Relaxed structures from a DFT study of HCl adsorbed on TiN(111), with a full layer of O in the places of the next N

They can include metastable forms and reference structures, such as a clean host or a free molecule. Learned potentials proposed many of the starting structures, and made any amorphous part.

A slab (ClHN36O24Ti48), relaxed in r2SCAN+rVV10 with the first 48 atoms held:
110
Lattice="10.3475 0 0 -5.1737 8.9612 0 0 0 26" pbc="T T F"
O 1.725 0 5
O 6.898 0 5
O -0.862 1.494 5
O 4.311 1.494 5
O 1.725 2.987 5
O 6.898 2.987 5
O -0.862 4.481 5
O 4.311 4.481 5
O -3.449 5.974 5
O 1.725 5.974 5
O -0.862 7.468 5
O 4.311 7.468 5
Ti 3.449 0 5.95
Ti 8.623 0 5.95
Ti 0.862 1.494 5.95
Ti 6.036 1.494 5.95
Ti -1.725 2.987 5.95
Ti 3.449 2.987 5.95
Ti 0.862 4.481 5.95
Ti 6.036 4.481 5.95
Ti -1.725 5.974 5.95
Ti 3.449 5.974 5.95
Ti -4.311 7.468 5.95
Ti 0.862 7.468 5.95
N 0 0 7.17
N 5.174 0 7.17
N 2.587 1.494 7.17
N 7.761 1.494 7.17
N 0 2.987 7.17
N 5.174 2.987 7.17
N -2.587 4.481 7.17
N 2.587 4.481 7.17
N 0 5.974 7.17
N 5.174 5.974 7.17
N -2.587 7.468 7.17
N 2.587 7.468 7.17
Ti 1.725 0 8.389
Ti 6.898 0 8.389
Ti -0.862 1.494 8.389
Ti 4.311 1.494 8.389
Ti 1.725 2.987 8.389
Ti 6.898 2.987 8.389
Ti -0.862 4.481 8.389
Ti 4.311 4.481 8.389
Ti -3.449 5.974 8.389
Ti 1.725 5.974 8.389
Ti -0.862 7.468 8.389
Ti 4.311 7.468 8.389
N 3.45 0.001 9.61
N 8.623 0.002 9.61
N 0.863 1.496 9.609
N 6.036 1.494 9.608
N -1.724 2.989 9.609
N 3.451 2.989 9.61
N 0.864 4.482 9.609
N 6.037 4.482 9.609
N -1.724 5.976 9.608
N 3.451 5.975 9.609
N -4.311 7.47 9.609
N 0.863 7.469 9.61
Ti 0.001 0.006 10.821
Ti 5.175 0.003 10.819
Ti 2.586 1.496 10.815
Ti 7.76 1.497 10.82
Ti 0.001 2.99 10.82
Ti 5.178 2.988 10.82
Ti -2.585 4.485 10.819
Ti 2.591 4.484 10.82
Ti -0.001 5.976 10.821
Ti 5.176 5.976 10.82
Ti -2.585 7.468 10.821
Ti 2.59 7.468 10.815
N 1.726 0.003 12.059
N 6.899 0.003 12.059
N -0.859 1.493 12.058
N 4.314 1.496 12.059
N 1.726 2.988 12.059
N 6.898 2.987 12.058
N -0.86 4.485 12.057
N 4.309 4.483 12.058
N -3.447 5.978 12.057
N 1.726 5.977 12.059
N -0.86 7.472 12.058
N 4.312 7.47 12.059
Ti 3.455 0.011 13.302
Ti 8.631 0.013 13.306
Ti 0.868 1.507 13.311
Ti 6.045 1.51 13.322
Ti -1.715 2.997 13.279
Ti 3.456 3.001 13.305
Ti 0.865 4.493 13.307
Ti 6.041 4.493 13.282
Ti -1.718 5.985 13.296
Ti 3.458 5.986 13.31
Ti -4.302 7.476 13.306
Ti 0.869 7.479 13.302
O 0.002 0.001 14.226
O 5.175 0.003 14.225
O 2.587 1.495 14.226
O 7.759 1.492 14.223
O 0.002 2.989 14.226
O 5.174 2.986 14.226
O -2.586 4.483 14.242
O 2.587 4.483 14.226
O 0.001 5.976 14.227
O 5.174 5.977 14.227
O -2.586 7.47 14.227
O 2.588 7.469 14.225
H 7.605 3.999 16.151
Cl 7.422 3.381 17.267

A slab (ClHN36O24Ti48), relaxed in r2SCAN+rVV10 with the first 48 atoms held:
110
Lattice="10.3475 0 0 -5.1737 8.9612 0 0 0 26" pbc="T T F"
O 1.725 0 5
O 6.898 0 5
O -0.862 1.494 5
O 4.311 1.494 5
O 1.725 2.987 5
O 6.898 2.987 5
O -0.862 4.481 5
O 4.311 4.481 5
O -3.449 5.974 5
O 1.725 5.974 5
O -0.862 7.468 5
O 4.311 7.468 5
Ti 3.449 0 5.95
Ti 8.623 0 5.95
Ti 0.862 1.494 5.95
Ti 6.036 1.494 5.95
Ti -1.725 2.987 5.95
Ti 3.449 2.987 5.95
Ti 0.862 4.481 5.95
Ti 6.036 4.481 5.95
Ti -1.725 5.974 5.95
Ti 3.449 5.974 5.95
Ti -4.311 7.468 5.95
Ti 0.862 7.468 5.95
N 0 0 7.17
N 5.174 0 7.17
N 2.587 1.494 7.17
N 7.761 1.494 7.17
N 0 2.987 7.17
N 5.174 2.987 7.17
N -2.587 4.481 7.17
N 2.587 4.481 7.17
N 0 5.974 7.17
N 5.174 5.974 7.17
N -2.587 7.468 7.17
N 2.587 7.468 7.17
Ti 1.725 0 8.389
Ti 6.898 0 8.389
Ti -0.862 1.494 8.389
Ti 4.311 1.494 8.389
Ti 1.725 2.987 8.389
Ti 6.898 2.987 8.389
Ti -0.862 4.481 8.389
Ti 4.311 4.481 8.389
Ti -3.449 5.974 8.389
Ti 1.725 5.974 8.389
Ti -0.862 7.468 8.389
Ti 4.311 7.468 8.389
N 3.451 0.002 9.609
N 8.623 0.002 9.608
N 0.863 1.495 9.609
N 6.037 1.495 9.61
N -1.725 2.99 9.609
N 3.45 2.988 9.61
N 0.863 4.481 9.609
N 6.036 4.483 9.609
N -1.724 5.976 9.61
N 3.449 5.975 9.609
N -4.311 7.469 9.609
N 0.864 7.469 9.61
Ti 0 0.003 10.819
Ti 5.176 0.003 10.819
Ti 2.588 1.494 10.819
Ti 7.764 1.495 10.821
Ti 0.001 2.989 10.819
Ti 5.176 2.991 10.816
Ti -2.587 4.485 10.82
Ti 2.587 4.482 10.82
Ti 0.002 5.976 10.816
Ti 5.174 5.978 10.82
Ti -2.586 7.472 10.82
Ti 2.591 7.471 10.822
N 1.729 0.003 12.057
N 6.897 0.003 12.058
N -0.862 1.497 12.058
N 4.312 1.495 12.06
N 1.727 2.992 12.057
N 6.899 2.99 12.059
N -0.861 4.483 12.059
N 4.313 4.482 12.059
N -3.446 5.973 12.057
N 1.725 5.976 12.059
N -0.862 7.47 12.059
N 4.311 7.47 12.058
Ti 3.451 0.013 13.32
Ti 8.628 0.011 13.291
Ti 0.867 1.508 13.284
Ti 6.045 1.505 13.304
Ti -1.716 2.995 13.307
Ti 3.455 2.999 13.306
Ti 0.868 4.493 13.308
Ti 6.043 4.494 13.308
Ti -1.721 5.987 13.308
Ti 3.458 5.99 13.308
Ti -4.306 7.475 13.281
Ti 0.871 7.48 13.303
O 0.001 0.002 14.241
O 5.172 0.002 14.226
O 2.588 1.494 14.224
O 7.761 1.496 14.227
O 0 2.989 14.226
O 5.174 2.988 14.226
O -2.586 4.481 14.226
O 2.587 4.482 14.226
O 0 5.975 14.226
O 5.173 5.974 14.227
O -2.585 7.471 14.224
O 2.587 7.468 14.228
H -4.694 8.934 16.147
Cl -4.095 8.886 17.286

A slab (ClHN36O24Ti48), relaxed in r2SCAN+rVV10 with the first 48 atoms held:
110
Lattice="10.3475 0 0 -5.1737 8.9612 0 0 0 26" pbc="T T F"
O 1.725 0 5
O 6.898 0 5
O -0.862 1.494 5
O 4.311 1.494 5
O 1.725 2.987 5
O 6.898 2.987 5
O -0.862 4.481 5
O 4.311 4.481 5
O -3.449 5.974 5
O 1.725 5.974 5
O -0.862 7.468 5
O 4.311 7.468 5
Ti 3.449 0 5.95
Ti 8.623 0 5.95
Ti 0.862 1.494 5.95
Ti 6.036 1.494 5.95
Ti -1.725 2.987 5.95
Ti 3.449 2.987 5.95
Ti 0.862 4.481 5.95
Ti 6.036 4.481 5.95
Ti -1.725 5.974 5.95
Ti 3.449 5.974 5.95
Ti -4.311 7.468 5.95
Ti 0.862 7.468 5.95
N 0 0 7.17
N 5.174 0 7.17
N 2.587 1.494 7.17
N 7.761 1.494 7.17
N 0 2.987 7.17
N 5.174 2.987 7.17
N -2.587 4.481 7.17
N 2.587 4.481 7.17
N 0 5.974 7.17
N 5.174 5.974 7.17
N -2.587 7.468 7.17
N 2.587 7.468 7.17
Ti 1.725 0 8.389
Ti 6.898 0 8.389
Ti -0.862 1.494 8.389
Ti 4.311 1.494 8.389
Ti 1.725 2.987 8.389
Ti 6.898 2.987 8.389
Ti -0.862 4.481 8.389
Ti 4.311 4.481 8.389
Ti -3.449 5.974 8.389
Ti 1.725 5.974 8.389
Ti -0.862 7.468 8.389
Ti 4.311 7.468 8.389
N 3.45 0.001 9.608
N 8.624 0.001 9.609
N 0.863 1.495 9.608
N 6.037 1.495 9.609
N -1.724 2.989 9.61
N 3.45 2.989 9.609
N 0.863 4.483 9.609
N 6.037 4.482 9.61
N -1.724 5.976 9.609
N 3.45 5.976 9.61
N -4.311 7.469 9.609
N 0.864 7.469 9.61
Ti 0.002 0.003 10.82
Ti 5.175 0.003 10.819
Ti 2.588 1.496 10.818
Ti 7.763 1.496 10.82
Ti 0.002 2.99 10.819
Ti 5.175 2.988 10.819
Ti -2.586 4.484 10.82
Ti 2.587 4.482 10.819
Ti 0.001 5.977 10.82
Ti 5.175 5.977 10.819
Ti -2.585 7.471 10.819
Ti 2.59 7.47 10.82
N 1.726 0.002 12.056
N 6.9 0.003 12.059
N -0.863 1.496 12.058
N 4.313 1.497 12.057
N 1.727 2.991 12.057
N 6.899 2.99 12.059
N -0.861 4.484 12.059
N 4.312 4.482 12.058
N -3.447 5.976 12.06
N 1.726 5.976 12.059
N -0.86 7.469 12.058
N 4.312 7.47 12.06
Ti 3.457 0.013 13.292
Ti 8.633 0.012 13.306
Ti 0.87 1.507 13.292
Ti 6.044 1.505 13.305
Ti -1.715 2.998 13.302
Ti 3.454 2.996 13.302
Ti 0.868 4.493 13.304
Ti 6.044 4.491 13.307
Ti -1.72 5.989 13.307
Ti 3.454 5.987 13.308
Ti -4.306 7.477 13.3
Ti 0.867 7.482 13.302
O 0.006 0.006 14.228
O 5.174 0.003 14.227
O 2.586 1.491 14.233
O 7.761 1.495 14.228
O 0.002 2.989 14.227
O 5.174 2.988 14.228
O -2.586 4.481 14.227
O 2.587 4.481 14.228
O 0.001 5.976 14.228
O 5.172 5.97 14.222
O -2.585 7.476 14.228
O 2.587 7.469 14.227
H -3.707 8.519 16.57
Cl -4.251 7.573 17.239

A slab (ClHN36O24Ti48), relaxed in rev-vdW-DF2 with the first 48 atoms held:
110
Lattice="10.362 0 0 -5.181 8.9737 0 0 0 26.0364" pbc="T T F"
O 1.727 0 5.007
O 6.908 0 5.007
O -0.863 1.496 5.007
O 4.317 1.496 5.007
O 1.727 2.991 5.007
O 6.908 2.991 5.007
O -0.863 4.487 5.007
O 4.317 4.487 5.007
O -3.454 5.982 5.007
O 1.727 5.982 5.007
O -0.863 7.479 5.007
O 4.317 7.479 5.007
Ti 3.454 0 5.958
Ti 8.635 0 5.958
Ti 0.863 1.496 5.958
Ti 6.045 1.496 5.958
Ti -1.727 2.991 5.958
Ti 3.454 2.991 5.958
Ti 0.863 4.487 5.958
Ti 6.045 4.487 5.958
Ti -1.727 5.982 5.958
Ti 3.454 5.982 5.958
Ti -4.317 7.479 5.958
Ti 0.863 7.479 5.958
N 0 0 7.18
N 5.181 0 7.18
N 2.591 1.496 7.18
N 7.772 1.496 7.18
N 0 2.991 7.18
N 5.181 2.991 7.18
N -2.591 4.487 7.18
N 2.591 4.487 7.18
N 0 5.982 7.18
N 5.181 5.982 7.18
N -2.591 7.479 7.18
N 2.591 7.479 7.18
Ti 1.727 0 8.401
Ti 6.908 0 8.401
Ti -0.863 1.496 8.401
Ti 4.317 1.496 8.401
Ti 1.727 2.991 8.401
Ti 6.908 2.991 8.401
Ti -0.863 4.487 8.401
Ti 4.317 4.487 8.401
Ti -3.454 5.982 8.401
Ti 1.727 5.982 8.401
Ti -0.863 7.479 8.401
Ti 4.317 7.479 8.401
N 3.454 0.001 9.623
N 8.636 0.002 9.622
N 0.864 1.498 9.622
N 6.045 1.497 9.621
N -1.726 2.993 9.621
N 3.455 2.993 9.623
N 0.866 4.489 9.622
N 6.045 4.488 9.621
N -1.726 5.984 9.621
N 3.455 5.984 9.622
N -4.317 7.481 9.622
N 0.864 7.479 9.623
Ti 0.001 0.005 10.836
Ti 5.182 0.003 10.834
Ti 2.591 1.499 10.831
Ti 7.772 1.5 10.835
Ti 0.001 2.995 10.835
Ti 5.185 2.993 10.835
Ti -2.588 4.491 10.834
Ti 2.594 4.491 10.836
Ti 0 5.985 10.835
Ti 5.183 5.985 10.835
Ti -2.589 7.479 10.835
Ti 2.593 7.48 10.831
N 1.729 0.003 12.073
N 6.909 0.003 12.073
N -0.86 1.495 12.072
N 4.319 1.498 12.074
N 1.729 2.993 12.074
N 6.908 2.991 12.071
N -0.861 4.491 12.071
N 4.315 4.49 12.072
N -3.452 5.987 12.071
N 1.729 5.985 12.074
N -0.861 7.482 12.072
N 4.318 7.48 12.074
Ti 3.46 0.009 13.32
Ti 8.642 0.013 13.323
Ti 0.869 1.509 13.327
Ti 6.053 1.51 13.334
Ti -1.719 3 13.298
Ti 3.462 3.004 13.322
Ti 0.866 4.498 13.323
Ti 6.048 4.498 13.298
Ti -1.721 5.993 13.311
Ti 3.463 5.993 13.326
Ti -4.309 7.486 13.323
Ti 0.869 7.488 13.319
O 0.002 0.001 14.253
O 5.183 0.003 14.252
O 2.591 1.497 14.252
O 7.771 1.496 14.252
O 0.002 2.993 14.253
O 5.182 2.991 14.252
O -2.589 4.489 14.267
O 2.59 4.489 14.253
O 0.001 5.984 14.254
O 5.182 5.985 14.253
O -2.59 7.479 14.254
O 2.591 7.479 14.252
H 7.608 4.169 16.202
Cl 7.389 3.74 17.41

A slab (ClHN36O24Ti48), relaxed in vdW-DF2 with the first 48 atoms held:
110
Lattice="10.6041 0 0 -5.3021 9.1834 0 0 0 26.6448" pbc="T T F"
O 1.768 0 5.124
O 7.069 0 5.124
O -0.883 1.531 5.124
O 4.418 1.531 5.124
O 1.768 3.061 5.124
O 7.069 3.061 5.124
O -0.883 4.592 5.124
O 4.418 4.592 5.124
O -3.535 6.122 5.124
O 1.768 6.122 5.124
O -0.883 7.653 5.124
O 4.418 7.653 5.124
Ti 3.534 0 6.098
Ti 8.837 0 6.098
Ti 0.883 1.531 6.098
Ti 6.186 1.531 6.098
Ti -1.768 3.061 6.098
Ti 3.534 3.061 6.098
Ti 0.883 4.592 6.098
Ti 6.186 4.592 6.098
Ti -1.768 6.122 6.098
Ti 3.534 6.122 6.098
Ti -4.418 7.653 6.098
Ti 0.883 7.653 6.098
N 0 0 7.348
N 5.302 0 7.348
N 2.651 1.531 7.348
N 7.953 1.531 7.348
N 0 3.061 7.348
N 5.302 3.061 7.348
N -2.651 4.592 7.348
N 2.651 4.592 7.348
N 0 6.122 7.348
N 5.302 6.122 7.348
N -2.651 7.653 7.348
N 2.651 7.653 7.348
Ti 1.768 0 8.597
Ti 7.069 0 8.597
Ti -0.883 1.531 8.597
Ti 4.418 1.531 8.597
Ti 1.768 3.061 8.597
Ti 7.069 3.061 8.597
Ti -0.883 4.592 8.597
Ti 4.418 4.592 8.597
Ti -3.535 6.122 8.597
Ti 1.768 6.122 8.597
Ti -0.883 7.653 8.597
Ti 4.418 7.653 8.597
N 0.884 1.532 9.832
N 6.186 1.531 9.832
N -1.766 6.124 9.831
N 3.536 6.124 9.832
N 3.535 0.001 9.853
N 8.838 0.001 9.853
N -1.767 3.063 9.852
N 3.535 3.063 9.853
N 0.886 4.593 9.852
N 6.187 4.593 9.852
N -4.418 7.655 9.852
N 0.884 7.654 9.853
Ti 0.017 0.032 11.093
Ti 5.319 0.029 11.094
Ti 2.621 1.534 11.087
Ti 7.923 1.534 11.088
Ti 0.016 3.038 11.088
Ti 5.32 3.036 11.088
Ti -2.634 4.622 11.089
Ti 2.67 4.622 11.093
Ti -0.03 6.124 11.089
Ti 5.274 6.125 11.088
Ti -2.635 7.628 11.089
Ti 2.669 7.628 11.087
N -0.868 1.531 12.35
N -0.889 4.606 12.349
N 4.411 4.605 12.35
N -3.52 6.125 12.349
N 1.762 0.013 12.351
N 7.064 0.014 12.352
N 4.432 1.533 12.352
N 1.762 3.051 12.353
N 7.063 3.051 12.351
N 1.781 6.125 12.351
N -0.889 7.644 12.353
N 4.412 7.643 12.353
Ti 3.539 0.005 13.569
Ti 8.842 0.009 13.57
Ti -1.762 3.071 13.556
Ti 3.54 3.07 13.57
Ti 0.888 4.601 13.572
Ti 6.191 4.602 13.555
Ti -4.413 7.662 13.572
Ti 0.886 7.66 13.569
Ti 0.889 1.541 13.796
Ti 6.191 1.541 13.807
Ti -1.76 6.136 13.772
Ti 3.541 6.133 13.796
O 0.009 0.016 14.566
O 5.312 0.017 14.568
O 2.638 1.533 14.568
O 7.941 1.533 14.566
O 0.007 3.051 14.568
O 5.31 3.052 14.566
O -2.642 4.608 14.579
O 2.66 4.608 14.566
O -0.013 6.121 14.568
O 5.29 6.123 14.568
O -2.646 7.641 14.568
O 2.659 7.642 14.568
H 7.652 4.116 16.6
Cl 7.281 3.535 17.695
